Relaxed structures from a DFT study of Cl substituting for Al at the Σ5 (210)[001] symmetric tilt grain boundary in CsCl-type NiAl

They can include metastable forms and reference structures, such as a clean host or a free molecule. Learned potentials proposed many of the starting structures, and made any amorphous part.

A periodic cell (Al87ClNi88), relaxed in r2SCAN with the first 24 atoms held:
176
Lattice="5.7275 6.4036 0 -5.7275 6.4036 0 0 0 28.8485" pbc="T T T"
Al -2.148 4.396 0.746
Al 0.716 4.396 0.746
Al 3.58 4.396 0.746
Al 0.716 10.8 0.746
Ni -3.58 6.177 1.605
Ni -0.716 6.177 1.605
Ni 2.148 6.177 1.605
Ni 5.012 6.177 1.605
Al 0.716 1.721 1.888
Al -2.148 8.125 1.888
Al 0.716 8.125 1.888
Al 3.58 8.125 1.888
Ni -2.148 4.043 27.233
Ni 0.716 4.044 27.233
Ni 3.58 4.043 27.233
Ni 0.716 10.447 27.233
Al -0.716 2.226 28.099
Al -3.58 8.63 28.099
Al -0.716 8.63 28.099
Al 2.148 8.63 28.099
Ni -5.012 6.721 28.502
Ni -2.148 6.721 28.502
Ni 0.716 6.721 28.502
Ni 3.58 6.721 28.502
Ni -0.716 3.613 2.635
Ni 2.149 3.612 2.635
Ni -0.715 10.015 2.634
Ni 2.148 10.016 2.635
Al -2.148 5.534 3.385
Al 0.717 5.534 3.385
Al 3.58 5.534 3.384
Al 0.716 11.937 3.384
Ni -0.716 1.11 3.919
Ni -3.581 7.512 3.919
Ni -0.716 7.511 3.919
Ni 2.149 7.513 3.919
Al -2.148 2.984 4.572
Al 0.716 2.984 4.571
Al -2.147 9.385 4.571
Al 0.715 9.385 4.571
Ni -3.584 4.878 5.258
Ni -0.716 4.878 5.257
Ni 2.151 4.878 5.258
Ni -0.717 11.28 5.255
Al -5.015 6.817 5.862
Al -2.15 6.817 5.861
Al 0.717 6.817 5.861
Al 3.581 6.817 5.862
Ni -0.717 2.318 6.475
Ni -3.581 8.721 6.476
Ni -0.717 8.717 6.476
Ni 2.147 8.722 6.476
Al -2.151 4.248 7.158
Al 0.716 4.248 7.158
Al 3.58 4.245 7.162
Al 0.713 10.649 7.162
Ni -3.587 6.183 7.794
Ni -0.718 6.181 7.79
Ni 2.152 6.182 7.794
Ni 5.01 6.179 7.798
Al 0.708 1.698 8.417
Al -2.151 8.1 8.419
Al 0.715 8.1 8.419
Al 3.583 8.101 8.416
Ni -0.718 3.634 9.067
Ni 2.142 3.627 9.075
Ni -0.719 10.028 9.077
Ni 2.149 10.031 9.074
Al -2.152 5.537 9.711
Al 0.715 5.537 9.711
Al 3.583 5.528 9.725
Al 0.708 11.932 9.725
Ni -0.719 7.447 10.347
Ni -3.602 7.45 10.341
Ni 2.164 7.45 10.341
Ni -0.718 1.04 10.362
Al -2.145 2.974 10.957
Al 0.706 2.973 10.957
Al -2.151 9.371 10.958
Al 0.713 9.371 10.957
Ni -3.577 4.863 11.649
Ni 2.138 4.863 11.649
Ni -0.719 4.879 11.655
Ni -0.719 11.256 11.684
Al -2.172 6.803 12.241
Al 0.733 6.802 12.242
Al -5.016 6.795 12.3
Al 3.577 6.795 12.3
Ni -0.72 2.305 12.797
Ni -3.586 8.725 12.801
Ni 2.146 8.724 12.8
Ni -0.719 8.759 12.789
Al -2.15 4.132 13.636
Al 0.711 4.133 13.636
Al 3.524 4.186 13.633
Al 0.766 10.589 13.633
Ni -0.72 5.975 14.053
Ni 5.009 6.016 14.095
Ni -3.55 6.088 14.066
Ni 2.112 6.088 14.066
Cl -0.722 8.028 14.927
Al -0.72 1.97 15.162
Al -3.65 8.426 15.16
Al 2.208 8.425 15.159
Ni -5.006 6.617 16.03
Ni -2.15 6.635 16.044
Ni 0.709 6.635 16.044
Ni 3.566 6.617 16.029
Al -0.72 4.643 16.309
Al -3.58 4.678 16.3
Al 2.139 4.678 16.299
Al -0.72 11.073 16.353
Ni -2.143 2.774 17.072
Ni 0.702 2.774 17.072
Ni -2.231 9.202 17.153
Ni 0.792 9.202 17.154
Al -0.72 0.842 17.815
Al -3.592 7.254 17.826
Al 2.152 7.254 17.826
Al -0.719 7.285 17.872
Ni -2.134 5.29 18.33
Ni 0.697 5.289 18.33
Ni 3.562 5.289 18.367
Ni 0.726 11.693 18.367
Al -0.719 3.406 19.015
Al 2.118 3.415 19.027
Al -0.719 9.813 19.004
Al 2.171 9.819 19.027
Ni 0.706 1.501 19.701
Ni -2.167 7.924 19.715
Ni 0.729 7.926 19.716
Ni 3.583 7.904 19.701
Al -3.573 5.967 20.304
Al -0.718 5.973 20.305
Al 2.136 5.967 20.305
Al 5.009 5.962 20.303
Ni -2.137 4.062 20.935
Ni 0.701 4.062 20.935
Ni 3.57 4.06 20.916
Ni 0.72 10.464 20.916
Al -0.718 2.125 21.61
Al -3.591 8.534 21.612
Al -0.718 8.536 21.605
Al 2.155 8.534 21.612
Ni -5.014 6.588 22.236
Ni -2.151 6.599 22.239
Ni 0.715 6.599 22.241
Ni 3.579 6.588 22.238
Al -3.58 4.675 22.865
Al -0.718 4.679 22.872
Al 2.145 4.675 22.865
Al -0.717 11.075 22.862
Ni -2.146 2.738 23.529
Ni 0.713 2.738 23.529
Ni -2.15 9.143 23.52
Ni 0.717 9.143 23.52
Al -0.717 0.831 24.166
Al -3.582 7.237 24.166
Al -0.717 7.24 24.167
Al 2.148 7.238 24.167
Ni -2.149 5.328 24.802
Ni 0.716 5.328 24.802
Ni 3.579 5.323 24.799
Ni 0.715 11.726 24.799
Al -0.716 3.397 25.401
Al 2.148 3.395 25.399
Al -0.716 9.798 25.397
Al 2.146 9.799 25.399
Ni 0.716 1.508 26.105
Ni -2.148 7.909 26.108
Ni 0.715 7.909 26.109
Ni 3.58 7.911 26.106
Al -3.581 5.968 26.73
Al -0.716 5.968 26.732
Al 2.149 5.968 26.73
Al 5.012 5.967 26.73

A periodic cell (Al87ClNi88), relaxed in r2SCAN with the first 24 atoms held:
176
Lattice="5.7275 6.4036 0 -5.7275 6.4036 0 0 0 28.8485" pbc="T T T"
Al -2.148 4.396 0.746
Al 0.716 4.396 0.746
Al 3.58 4.396 0.746
Al 0.716 10.8 0.746
Ni -3.58 6.177 1.605
Ni -0.716 6.177 1.605
Ni 2.148 6.177 1.605
Ni 5.012 6.177 1.605
Al 0.716 1.721 1.888
Al -2.148 8.125 1.888
Al 0.716 8.125 1.888
Al 3.58 8.125 1.888
Ni -2.148 4.043 27.233
Ni 0.716 4.044 27.233
Ni 3.58 4.043 27.233
Ni 0.716 10.447 27.233
Al -0.716 2.226 28.099
Al -3.58 8.63 28.099
Al -0.716 8.63 28.099
Al 2.148 8.63 28.099
Ni -5.012 6.721 28.502
Ni -2.148 6.721 28.502
Ni 0.716 6.721 28.502
Ni 3.58 6.721 28.502
Ni -0.715 3.616 2.636
Ni 2.15 3.614 2.634
Ni -0.717 10.018 2.634
Ni 2.147 10.02 2.636
Al -2.148 5.542 3.384
Al 0.719 5.541 3.384
Al 3.58 5.541 3.385
Al 0.713 11.945 3.384
Ni -0.717 1.12 3.919
Ni -3.58 7.521 3.916
Ni -0.716 7.521 3.916
Ni 2.148 7.523 3.919
Al -2.148 2.996 4.571
Al 0.719 2.994 4.573
Al -2.148 9.397 4.576
Al 0.712 9.398 4.573
Ni -3.584 4.894 5.25
Ni -0.712 4.894 5.25
Ni 2.15 4.893 5.26
Ni -0.719 11.297 5.26
Al -5.013 6.837 5.862
Al -2.149 6.838 5.86
Al 0.716 6.836 5.862
Al 3.579 6.836 5.863
Ni -0.716 2.339 6.475
Ni -3.581 8.741 6.488
Ni -0.717 8.74 6.488
Ni 2.146 8.742 6.475
Al -2.149 4.276 7.148
Al 0.716 4.271 7.159
Al 3.578 4.268 7.167
Al 0.713 10.675 7.159
Ni -3.581 6.208 7.787
Ni -0.718 6.209 7.787
Ni 2.147 6.207 7.797
Ni 5.009 6.207 7.797
Al 0.713 1.724 8.422
Al -2.15 8.127 8.433
Al 0.715 8.128 8.422
Al 3.578 8.129 8.411
Ni -0.728 3.67 9.06
Ni 2.14 3.657 9.08
Ni -0.714 10.06 9.081
Ni 2.156 10.073 9.06
Al -2.15 5.59 9.712
Al 0.709 5.575 9.717
Al 3.577 5.552 9.731
Al 0.718 11.978 9.717
Ni -0.732 1.079 10.341
Ni 2.159 7.483 10.341
Ni -3.595 7.497 10.38
Ni -0.706 7.497 10.38
Al -2.151 3.017 10.94
Al 0.676 3.015 10.939
Al 0.75 9.419 10.939
Al -2.151 9.407 10.975
Ni -3.557 4.929 11.647
Ni -0.744 4.928 11.647
Ni 2.1 4.888 11.625
Ni -0.674 11.29 11.625
Al -5.056 6.815 12.303
Al 0.754 6.815 12.302
Al 3.577 6.789 12.272
Al -2.151 6.872 12.29
Ni 1.934 2.345 12.831
Ni -0.763 2.365 12.793
Ni -0.509 8.746 12.831
Ni 2.188 8.768 12.793
Al -2.151 4.2 13.673
Al 0.62 4.232 13.654
Al 0.805 10.636 13.652
Cl -2.151 9.777 13.92
Ni 2.183 6.045 14.075
Ni 4.97 6.046 14.077
Ni -3.559 6.129 14.075
Ni -0.742 6.13 14.073
Al 2.146 8.368 15.15
Al -0.723 1.965 15.15
Al -3.644 8.3 15.259
Al -0.661 8.3 15.259
Ni -5.069 6.546 16.044
Ni 0.766 6.545 16.043
Ni 3.576 6.585 16.038
Ni -2.151 6.602 16.063
Al -0.725 4.65 16.325
Al -3.579 4.651 16.325
Al 2.147 4.638 16.401
Al -0.724 11.041 16.399
Ni -2.153 2.743 17.066
Ni 0.704 2.751 17.066
Ni 0.718 9.155 17.066
Ni -2.152 9.117 17.158
Al -0.724 0.825 17.836
Al -3.601 7.208 17.841
Al -0.701 7.208 17.841
Al 2.148 7.229 17.836
Ni -2.151 5.246 18.359
Ni 0.713 5.246 18.381
Ni 3.577 5.243 18.388
Ni 0.712 11.65 18.381
Al -0.723 3.372 19.018
Al 2.135 3.366 19.04
Al -0.71 9.77 19.041
Al 2.148 9.775 19.018
Ni 0.705 1.476 19.712
Ni -2.151 7.876 19.711
Ni 0.72 7.879 19.713
Ni 3.576 7.876 19.707
Al -3.581 5.937 20.317
Al -0.719 5.937 20.317
Al 2.142 5.936 20.322
Al 5.012 5.937 20.322
Ni -2.15 4.033 20.93
Ni 0.705 4.032 20.935
Ni 3.578 4.034 20.94
Ni 0.722 10.436 20.934
Al -0.721 2.102 21.615
Al -3.584 8.507 21.614
Al -0.715 8.507 21.614
Al 2.148 8.506 21.615
Ni -2.15 6.577 22.244
Ni -5.012 6.569 22.255
Ni 0.713 6.569 22.256
Ni 3.578 6.569 22.25
Al -3.578 4.654 22.872
Al -0.72 4.654 22.872
Al 2.144 4.654 22.873
Al -0.715 11.057 22.873
Ni -2.149 2.718 23.532
Ni 0.713 2.72 23.526
Ni -2.149 9.126 23.526
Ni 0.717 9.125 23.527
Al -0.717 0.819 24.173
Al -3.58 7.225 24.172
Al -0.718 7.225 24.173
Al 2.147 7.222 24.174
Ni -2.148 5.314 24.802
Ni 0.713 5.313 24.805
Ni 3.579 5.311 24.802
Ni 0.717 11.717 24.805
Al -0.716 3.385 25.402
Al 2.147 3.385 25.401
Al -0.716 9.788 25.402
Al 2.147 9.789 25.402
Ni 0.715 1.5 26.11
Ni -2.148 7.904 26.11
Ni 0.716 7.904 26.11
Ni 3.58 7.904 26.111
Al -3.58 5.963 26.733
Al -0.717 5.964 26.733
Al 2.148 5.963 26.733
Al 5.011 5.963 26.732

A periodic cell (Al87ClNi88), relaxed in r2SCAN with the first 24 atoms held:
176
Lattice="5.7275 6.4036 0 -5.7275 6.4036 0 0 0 28.8485" pbc="T T T"
Al -2.148 4.396 0.746
Al 0.716 4.396 0.746
Al 3.58 4.396 0.746
Al 0.716 10.8 0.746
Ni -3.58 6.177 1.605
Ni -0.716 6.177 1.605
Ni 2.148 6.177 1.605
Ni 5.012 6.177 1.605
Al 0.716 1.721 1.888
Al -2.148 8.125 1.888
Al 0.716 8.125 1.888
Al 3.58 8.125 1.888
Ni -2.148 4.043 27.233
Ni 0.716 4.044 27.233
Ni 3.58 4.043 27.233
Ni 0.716 10.447 27.233
Al -0.716 2.226 28.099
Al -3.58 8.63 28.099
Al -0.716 8.63 28.099
Al 2.148 8.63 28.099
Ni -5.012 6.721 28.502
Ni -2.148 6.721 28.502
Ni 0.716 6.721 28.502
Ni 3.58 6.721 28.502
Ni -0.716 3.612 2.634
Ni 2.148 3.612 2.634
Ni -0.716 10.015 2.633
Ni 2.148 10.016 2.634
Al -2.148 5.533 3.382
Al 0.716 5.533 3.382
Al 3.581 5.532 3.383
Al 0.715 11.936 3.383
Ni -0.716 1.108 3.917
Ni -3.582 7.511 3.917
Ni -0.716 7.513 3.917
Ni 2.149 7.511 3.917
Al -2.148 2.982 4.567
Al 0.715 2.982 4.567
Al -2.149 9.385 4.569
Al 0.716 9.385 4.569
Ni -0.717 4.876 5.25
Ni -3.58 4.876 5.254
Ni 2.147 4.876 5.254
Ni -0.717 11.278 5.257
Al -5.014 6.814 5.859
Al -2.149 6.817 5.856
Al 0.715 6.817 5.856
Al 3.579 6.814 5.859
Ni -0.717 2.315 6.469
Ni -3.584 8.719 6.47
Ni -0.717 8.719 6.471
Ni 2.15 8.719 6.47
Al -2.147 4.244 7.153
Al 0.712 4.244 7.153
Al 3.575 4.243 7.157
Al 0.717 10.647 7.157
Ni -3.578 6.179 7.787
Ni -0.717 6.181 7.782
Ni 2.142 6.179 7.788
Ni 5.01 6.173 7.791
Al 0.713 1.69 8.411
Al -2.15 8.101 8.409
Al 0.714 8.101 8.409
Al 3.578 8.093 8.411
Ni -0.719 3.621 9.064
Ni 2.133 3.624 9.069
Ni -0.718 10.028 9.067
Ni 2.158 10.028 9.069
Al -2.135 5.535 9.708
Al 0.698 5.535 9.709
Al 3.57 5.525 9.71
Al 0.721 11.929 9.71
Ni -0.719 1.028 10.339
Ni -3.571 7.442 10.338
Ni 2.134 7.442 10.339
Ni -0.719 7.469 10.348
Al -2.138 2.955 10.949
Al 0.699 2.954 10.949
Al -2.16 9.376 10.945
Al 0.723 9.376 10.945
Ni -3.532 4.862 11.638
Ni 2.094 4.86 11.637
Ni -0.719 11.261 11.649
Ni -0.72 4.848 11.666
Al -4.991 6.78 12.246
Al 3.553 6.779 12.246
Al -2.132 6.808 12.285
Al 0.694 6.807 12.284
Ni -0.721 2.272 12.813
Ni -3.603 8.7 12.781
Ni 2.164 8.699 12.782
Ni -0.718 8.758 12.807
Al 3.522 4.146 13.536
Al 0.768 10.55 13.536
Al -2.147 4.127 13.654
Al 0.708 4.127 13.652
Ni 5.009 6.139 14.005
Ni -0.718 6.028 14.072
Ni -3.565 6.054 14.063
Ni 2.128 6.053 14.063
Al -0.719 2.027 15.186
Al -0.719 8.329 15.151
Al -3.566 8.398 15.161
Al 2.129 8.398 15.162
Cl -0.714 11.315 15.846
Ni -2.153 6.599 16.036
Ni 0.715 6.599 16.037
Ni -4.97 6.637 16.051
Ni 3.533 6.635 16.05
Al -3.521 4.638 16.329
Al 2.085 4.638 16.328
Al -0.719 4.655 16.318
Ni -2.141 2.74 17.08
Ni 0.704 2.74 17.08
Ni -2.205 9.123 17.094
Ni 0.767 9.123 17.094
Al -3.556 7.257 17.842
Al -0.719 7.27 17.824
Al 2.119 7.256 17.841
Al -0.719 0.857 17.86
Ni -2.133 5.276 18.364
Ni 0.697 5.276 18.364
Ni 3.512 5.327 18.423
Ni 0.779 11.73 18.423
Al -0.718 3.391 19.022
Al 2.15 3.404 19.016
Al -0.718 9.84 18.986
Al 2.14 9.809 19.016
Ni 0.732 1.495 19.707
Ni -2.132 7.923 19.723
Ni 0.696 7.924 19.723
Ni 3.559 7.899 19.707
Al -3.563 5.964 20.325
Al -0.718 5.964 20.314
Al 2.127 5.965 20.325
Al 5.01 5.958 20.31
Ni -2.148 4.048 20.919
Ni 0.713 4.049 20.919
Ni 3.578 4.053 20.945
Ni 0.714 10.457 20.946
Al -0.717 2.12 21.607
Al -3.582 8.53 21.615
Al -0.717 8.538 21.62
Al 2.147 8.53 21.616
Ni -5.011 6.588 22.242
Ni 3.577 6.588 22.243
Ni -2.143 6.599 22.252
Ni 0.709 6.598 22.253
Al -3.573 4.674 22.87
Al -0.717 4.671 22.865
Al 2.139 4.674 22.87
Al -0.717 11.079 22.874
Ni -2.143 2.736 23.525
Ni 0.711 2.736 23.525
Ni -2.153 9.145 23.528
Ni 0.72 9.145 23.528
Al -0.716 0.831 24.17
Al -3.583 7.237 24.171
Al -0.717 7.241 24.174
Al 2.15 7.238 24.171
Ni -2.146 5.327 24.803
Ni 0.713 5.328 24.803
Ni 3.577 5.323 24.802
Ni 0.718 11.726 24.802
Al -0.716 3.395 25.4
Al 2.144 3.395 25.401
Al -0.716 9.799 25.402
Al 2.151 9.799 25.401
Ni 0.714 1.506 26.111
Ni -2.15 7.912 26.108
Ni 0.718 7.911 26.108
Ni 3.582 7.91 26.111
Al -3.58 5.967 26.732
Al -0.716 5.968 26.733
Al 2.148 5.968 26.732
Al 5.012 5.966 26.731

A periodic cell (Al87ClNi88), relaxed in r2SCAN with the first 24 atoms held:
176
Lattice="5.7275 6.4036 0 -5.7275 6.4036 0 0 0 28.8485" pbc="T T T"
Al -2.148 4.396 0.746
Al 0.716 4.396 0.746
Al 3.58 4.396 0.746
Al 0.716 10.8 0.746
Ni -3.58 6.177 1.605
Ni -0.716 6.177 1.605
Ni 2.148 6.177 1.605
Ni 5.012 6.177 1.605
Al 0.716 1.721 1.888
Al -2.148 8.125 1.888
Al 0.716 8.125 1.888
Al 3.58 8.125 1.888
Ni -2.148 4.043 27.233
Ni 0.716 4.044 27.233
Ni 3.58 4.043 27.233
Ni 0.716 10.447 27.233
Al -0.716 2.226 28.099
Al -3.58 8.63 28.099
Al -0.716 8.63 28.099
Al 2.148 8.63 28.099
Ni -5.012 6.721 28.502
Ni -2.148 6.721 28.502
Ni 0.716 6.721 28.502
Ni 3.58 6.721 28.502
Ni -0.715 3.614 2.632
Ni 2.148 3.613 2.634
Ni -0.716 10.016 2.634
Ni 2.148 10.017 2.631
Al -2.148 5.536 3.385
Al 0.717 5.535 3.385
Al 3.58 5.535 3.384
Al 0.714 11.939 3.385
Ni -0.717 1.112 3.918
Ni -3.581 7.512 3.92
Ni -0.715 7.512 3.92
Ni 2.148 7.516 3.918
Al -2.149 2.99 4.567
Al 0.716 2.986 4.569
Al -2.148 9.387 4.569
Al 0.715 9.39 4.569
Ni -3.582 4.887 5.261
Ni -0.716 4.887 5.261
Ni 2.15 4.88 5.258
Ni -0.719 11.283 5.258
Al -5.017 6.82 5.864
Al -2.149 6.821 5.865
Al 0.719 6.82 5.864
Al 3.578 6.817 5.864
Ni -0.721 2.325 6.467
Ni -3.581 8.723 6.473
Ni -0.717 8.723 6.473
Ni 2.15 8.729 6.466
Al 0.711 4.249 7.158
Al 3.578 4.243 7.162
Al -2.15 4.257 7.163
Al 0.718 10.652 7.158
Ni -3.585 6.178 7.798
Ni -0.716 6.178 7.797
Ni 2.147 6.17 7.803
Ni 5.009 6.17 7.803
Al 0.697 1.703 8.401
Al -2.15 8.098 8.418
Al 0.73 8.106 8.401
Al 3.577 8.109 8.399
Ni -0.731 3.639 9.074
Ni 2.127 3.632 9.07
Ni -0.701 10.036 9.069
Ni 2.158 10.043 9.074
Al 0.711 5.534 9.737
Al 3.577 5.526 9.723
Al 0.715 11.937 9.738
Al -2.151 5.562 9.77
Ni -0.755 1.068 10.329
Ni -3.65 7.484 10.279
Ni -0.653 7.484 10.279
Ni 2.181 7.471 10.329
Al -2.151 9.358 10.918
Al -2.151 2.997 10.982
Al 0.706 2.967 10.959
Al 0.719 9.369 10.96
Ni -3.646 4.802 11.699
Ni -0.655 4.803 11.7
Ni 2.18 4.828 11.679
Ni -0.755 11.23 11.68
Al -5.076 6.773 12.224
Al 0.773 6.774 12.224
Al 3.576 6.789 12.289
Ni -0.712 2.293 12.818
Cl -2.153 6.93 12.789
Ni -3.606 8.711 12.809
Ni -0.699 8.711 12.81
Ni 2.139 8.697 12.818
Al -2.151 4.062 13.717
Al 0.743 4.108 13.678
Al 3.576 4.148 13.703
Al 0.682 10.511 13.678
Ni -3.659 6.022 14.093
Ni -0.644 6.022 14.093
Ni 2.133 6.063 14.076
Ni 5.019 6.063 14.077
Al -0.721 1.975 15.19
Al -3.616 8.439 15.234
Al -0.689 8.441 15.235
Al 2.143 8.38 15.191
Ni -2.151 6.638 16.027
Ni 3.575 6.599 16.038
Ni -5.021 6.616 16.052
Ni 0.715 6.617 16.052
Al -3.582 4.678 16.331
Al -0.722 4.677 16.33
Al 2.14 4.669 16.343
Al -0.718 11.073 16.343
Ni -2.153 2.782 17.071
Ni 0.687 2.786 17.091
Ni -2.153 9.171 17.097
Ni 0.735 9.19 17.092
Al -0.729 0.849 17.829
Al -3.589 7.256 17.829
Al -0.714 7.257 17.83
Al 2.152 7.252 17.83
Ni -2.15 5.284 18.361
Ni 0.709 5.278 18.366
Ni 3.576 5.271 18.369
Ni 0.716 11.682 18.366
Al -0.727 3.402 19.022
Al 2.139 3.399 19.021
Al -0.714 9.803 19.021
Al 2.152 9.806 19.022
Ni 0.705 1.502 19.703
Ni -2.151 7.905 19.697
Ni 0.72 7.907 19.703
Ni 3.576 7.908 19.712
Al -3.582 5.967 20.31
Al -0.718 5.967 20.31
Al 2.145 5.963 20.31
Al 5.009 5.963 20.31
Ni -2.15 4.059 20.931
Ni 0.709 4.061 20.924
Ni 3.577 4.058 20.922
Ni 0.719 10.465 20.924
Al -0.717 2.126 21.611
Al -3.583 8.53 21.605
Al -0.717 8.53 21.605
Al 2.145 8.53 21.612
Ni -5.013 6.593 22.245
Ni -2.149 6.592 22.241
Ni 0.714 6.593 22.245
Ni 3.578 6.591 22.245
Al -3.581 4.674 22.869
Al -0.717 4.674 22.869
Al 2.146 4.672 22.865
Al -0.718 11.076 22.865
Ni -2.148 2.737 23.525
Ni 0.716 2.737 23.524
Ni -2.149 9.141 23.519
Ni 0.714 9.141 23.524
Al -0.716 0.833 24.169
Al -3.58 7.237 24.168
Al -0.717 7.237 24.168
Al 2.146 7.237 24.169
Ni -2.148 5.325 24.802
Ni 0.716 5.324 24.801
Ni 3.579 5.325 24.802
Ni 0.714 11.727 24.801
Al -0.716 3.394 25.399
Al 2.148 3.394 25.399
Al -0.717 9.797 25.398
Al 2.147 9.798 25.399
Ni 0.716 1.506 26.109
Ni -2.148 7.909 26.109
Ni 0.715 7.91 26.11
Ni 3.58 7.91 26.109
Al -3.58 5.967 26.731
Al -0.716 5.967 26.731
Al 2.148 5.967 26.732
Al 5.012 5.967 26.731

A periodic cell (Al87ClNi88), relaxed in r2SCAN with the first 24 atoms held:
176
Lattice="5.7275 6.4036 0 -5.7275 6.4036 0 0 0 28.8485" pbc="T T T"
Al -2.148 4.396 0.746
Al 0.716 4.396 0.746
Al 3.58 4.396 0.746
Al 0.716 10.8 0.746
Ni -3.58 6.177 1.605
Ni -0.716 6.177 1.605
Ni 2.148 6.177 1.605
Ni 5.012 6.177 1.605
Al 0.716 1.721 1.888
Al -2.148 8.125 1.888
Al 0.716 8.125 1.888
Al 3.58 8.125 1.888
Ni -2.148 4.043 27.233
Ni 0.716 4.044 27.233
Ni 3.58 4.043 27.233
Ni 0.716 10.447 27.233
Al -0.716 2.226 28.099
Al -3.58 8.63 28.099
Al -0.716 8.63 28.099
Al 2.148 8.63 28.099
Ni -5.012 6.721 28.502
Ni -2.148 6.721 28.502
Ni 0.716 6.721 28.502
Ni 3.58 6.721 28.502
Ni -0.716 3.613 2.635
Ni 2.148 3.613 2.635
Ni -0.716 10.016 2.634
Ni 2.148 10.016 2.635
Al -2.148 5.536 3.385
Al 0.716 5.536 3.385
Al 3.579 5.536 3.384
Al 0.716 11.94 3.384
Ni -0.717 1.112 3.919
Ni -3.58 7.515 3.919
Ni -0.716 7.515 3.919
Ni 2.147 7.515 3.919
Al -2.149 2.987 4.572
Al 0.716 2.987 4.572
Al -2.148 9.39 4.571
Al 0.715 9.39 4.571
Ni -3.581 4.883 5.258
Ni -0.716 4.882 5.258
Ni 2.148 4.883 5.258
Ni -0.717 11.286 5.256
Al -5.013 6.823 5.863
Al -2.149 6.822 5.863
Al 0.715 6.822 5.863
Al 3.579 6.823 5.863
Ni -0.717 2.323 6.478
Ni -3.58 8.726 6.475
Ni -0.717 8.727 6.476
Ni 2.146 8.726 6.475
Al -2.15 4.255 7.159
Al 0.715 4.255 7.16
Al 3.579 4.254 7.16
Al 0.714 10.658 7.16
Ni -3.583 6.192 7.797
Ni -0.718 6.191 7.797
Ni 2.148 6.191 7.797
Ni 5.01 6.191 7.796
Al 0.714 1.706 8.418
Al -2.151 8.109 8.419
Al 0.715 8.109 8.419
Al 3.577 8.11 8.418
Ni -0.719 3.64 9.07
Ni 2.146 3.641 9.072
Ni -0.718 10.044 9.074
Ni 2.145 10.044 9.072
Al -2.153 5.545 9.719
Al 0.715 5.544 9.719
Al 3.58 5.544 9.723
Al 0.711 11.948 9.723
Ni -0.719 1.057 10.354
Ni -3.587 7.455 10.353
Ni -0.719 7.454 10.353
Ni 2.149 7.454 10.353
Al -2.153 2.983 10.947
Al 0.715 2.983 10.947
Al -2.151 9.385 10.947
Al 0.714 9.385 10.947
Ni -3.587 4.875 11.665
Ni -0.72 4.874 11.655
Ni 2.149 4.875 11.665
Ni -0.719 11.271 11.666
Al -5.015 6.809 12.298
Al -2.15 6.81 12.284
Al 0.711 6.809 12.285
Al 3.577 6.809 12.298
Ni -0.719 2.331 12.778
Ni -3.58 8.728 12.779
Ni -0.719 8.727 12.78
Ni 2.141 8.728 12.779
Al -2.156 4.143 13.616
Al 0.718 4.144 13.616
Al 3.572 4.144 13.643
Al 0.718 10.547 13.644
Ni 5.009 6.038 14.071
Ni -3.566 6.058 14.081
Ni -0.719 6.057 14.084
Ni 2.129 6.059 14.081
Al -0.718 1.931 15.128
Al -3.596 8.382 15.139
Al -0.718 8.407 15.127
Al 2.16 8.383 15.14
Ni -5.013 6.607 16.037
Ni -2.206 6.608 16.05
Ni 0.769 6.61 16.048
Ni 3.577 6.608 16.037
Al -0.719 4.55 16.101
Al -3.613 4.634 16.25
Al 2.176 4.636 16.251
Al -0.719 11.054 16.291
Ni -2.13 2.793 17.031
Ni 0.691 2.793 17.031
Ni -2.185 9.2 16.997
Ni 0.746 9.2 16.999
Cl -0.718 6.706 17.666
Al -0.718 0.857 17.819
Al -3.652 7.296 17.846
Al 2.215 7.295 17.845
Ni -2.305 5.213 18.313
Ni 0.867 5.213 18.313
Ni 3.606 5.258 18.332
Ni 0.686 11.661 18.332
Al -0.718 3.415 18.989
Al 2.173 3.366 19.003
Al -0.719 9.732 18.982
Al 2.118 9.769 19.003
Ni 0.679 1.51 19.727
Ni 3.612 7.913 19.727
Ni -2.214 7.905 19.785
Ni 0.778 7.905 19.785
Al 5.01 5.943 20.294
Al -3.598 5.95 20.297
Al -0.718 5.964 20.344
Al 2.163 5.95 20.298
Ni 3.586 4.047 20.917
Ni -2.145 4.055 20.91
Ni 0.71 4.056 20.911
Ni 0.706 10.451 20.917
Al -0.717 2.13 21.627
Al -3.598 8.531 21.624
Al -0.718 8.517 21.605
Al 2.163 8.531 21.624
Ni -5.021 6.576 22.242
Ni 3.587 6.576 22.241
Ni -2.168 6.585 22.25
Ni 0.734 6.586 22.251
Al -3.585 4.662 22.86
Al -0.717 4.669 22.864
Al 2.151 4.663 22.861
Al -0.717 11.063 22.864
Ni -2.146 2.738 23.535
Ni 0.713 2.738 23.535
Ni -2.148 9.131 23.526
Ni 0.714 9.132 23.526
Al -0.717 0.829 24.171
Al -3.588 7.234 24.173
Al -0.717 7.232 24.167
Al 2.155 7.234 24.172
Ni -2.153 5.324 24.791
Ni 0.721 5.325 24.791
Ni 3.583 5.318 24.798
Ni 0.712 11.721 24.797
Al -0.716 3.397 25.403
Al 2.15 3.393 25.401
Al -0.716 9.792 25.401
Al 2.145 9.796 25.401
Ni 0.715 1.507 26.109
Ni -2.149 7.905 26.109
Ni 0.716 7.906 26.109
Ni 3.581 7.91 26.109
Al -3.581 5.966 26.73
Al -0.716 5.966 26.727
Al 2.149 5.966 26.73
Al 5.012 5.966 26.731
